Relaxed surfaces of OCs2B3N3 (P321)

Miller indices refer to the conventional cell with roughly a = 4.3 Å, c = 9.8 Å. A slab's termination, or an adsorbate's site, needn't be the most stable one. Unless it was free, the lattice is the bulk crystal's, which may come from another functional.

A (0001) slab (6 B, 4 Cs, 6 N and 2 O atoms), relaxed in r2SCAN with the first 8 atoms held:
18
Lattice="4.3244 0 0 -2.1622 3.7451 0 0 0 33.388" pbc="T T F"
B 1.441 0 14.829
N 2.883 0 14.829
B -0.721 1.248 14.829
N 0.721 1.248 14.829
N -1.441 2.497 14.829
B 1.442 2.497 14.829
Cs 2.162 1.248 18.559
O 0 0 20.014
Cs 2.162 1.248 8.185
O 0 0 9.638
Cs 0 2.497 11.096
Cs 0 2.497 21.469
B 1.441 0.001 25.201
N 0.72 1.249 25.203
B 3.603 1.248 25.201
N -1.441 2.497 25.203
B 1.442 2.497 25.201
N 0.721 3.745 25.203

A (0001) slab (12 B, 8 Cs, 12 N and 4 O atoms), relaxed in r2SCAN:
36
Lattice="4.3244 0 0 0 7.4901 0 0 0 37.1178" pbc="T T F"
Cs 1.698 2.847 9.904
Cs 1.937 6.868 9.925
O 3.955 1.12 10.023
B 3.575 1.302 13.347
B 1.408 0.06 13.398
N 2.848 0.054 13.38
N 0.69 1.304 13.416
B 1.409 2.548 13.399
N 2.849 2.552 13.373
N 0.688 3.8 13.367
B 3.569 3.797 13.366
B 1.407 5.049 13.372
N 2.849 5.049 13.35
N 0.688 6.297 13.373
B 3.57 6.301 13.371
Cs 2.297 1.246 17.106
Cs 0.131 4.995 17.102
O 2.296 3.752 18.552
O 0.134 7.484 18.565
Cs 0.135 2.499 20.011
Cs 2.293 6.24 20.016
N 0.687 1.193 23.745
B 3.571 1.198 23.719
N 2.852 2.441 23.701
N 0.686 3.691 23.737
B 3.57 3.685 23.72
B 1.408 4.934 23.747
N 2.85 4.938 23.745
B 3.569 6.186 23.746
B 1.413 2.443 23.771
N 0.687 6.186 23.768
B 1.407 7.438 23.752
N 2.85 7.435 23.751
O 1.793 2.625 27.095
Cs 3.86 0.898 27.214
Cs 4.099 4.367 27.193
